Relaxed point defects in SrAl2O4 (Pnma)

Each is one defect in a periodic cell, named by the atoms that it adds and removes. Nearby atoms may have rearranged, and its site needn't be the most stable one. Unless it was free, the lattice is the bulk crystal's, which may come from another functional.

One interstitial H atom (Al16HO32Sr8, net moment 1 μB), relaxed in r2SCAN with the lattice free:
57
Lattice="0 -5.8089 0 -9.2341 0 0.0254 0.0292 14.5221 -10.7074" pbc="T T T"
O -3.615 9.454 -10.533
O -3.615 12.332 -10.533
O -0.643 9.445 -9.882
O -0.643 12.341 -9.882
Al -5.345 9.443 -9.629
Al -5.345 12.343 -9.629
Al -8.642 7.989 -9.511
Al -8.64 10.893 -9.507
O -7.374 9.438 -9.158
O -7.374 12.348 -9.158
Sr -2.391 7.989 -9.011
Sr -2.393 10.893 -8.986
O -4.858 7.989 -8.434
O -4.865 10.893 -8.434
O -0.21 5.084 -7.657
O -0.216 7.989 -7.655
Sr -6.943 5.084 -7.046
Sr -6.943 7.989 -7.047
O -2.743 3.631 -6.883
O -2.743 6.537 -6.883
Al -0.684 3.632 -6.452
Al -3.993 5.084 -6.452
Al -0.684 6.536 -6.452
Al -3.994 7.989 -6.461
O -5.214 3.634 -6.113
O -5.214 6.534 -6.113
O -8.173 3.633 -5.549
O -8.173 6.536 -5.549
O -0.977 2.18 -5.226
O -0.977 5.084 -5.241
O -3.941 2.18 -4.566
O -3.935 5.084 -4.556
Al -8.439 2.18 -4.311
Al -8.449 5.084 -4.308
Al -5.176 0.729 -4.198
Al -5.176 3.631 -4.198
O -6.426 2.18 -3.835
O -6.436 5.084 -3.83
Sr -2.199 0.739 -3.672
Sr -2.199 3.62 -3.672
O -8.877 0.77 -3.125
O -8.877 3.59 -3.125
H -0.716 -0.725 -2.859
O -4.377 -2.179 -2.273
O -4.377 0.729 -2.273
Sr -6.892 -2.178 -1.688
Sr -6.892 0.728 -1.688
O -1.857 -3.629 -1.505
O -1.935 -0.725 -1.356
Al -3.935 -3.629 -1.068
Al -3.921 -0.725 -1.061
Al -0.649 -2.186 -1.024
Al -0.649 0.737 -1.024
O -8.639 -3.629 -0.718
O -8.656 -0.725 -0.739
O -5.676 -3.629 -0.162
O -5.665 -0.725 -0.16
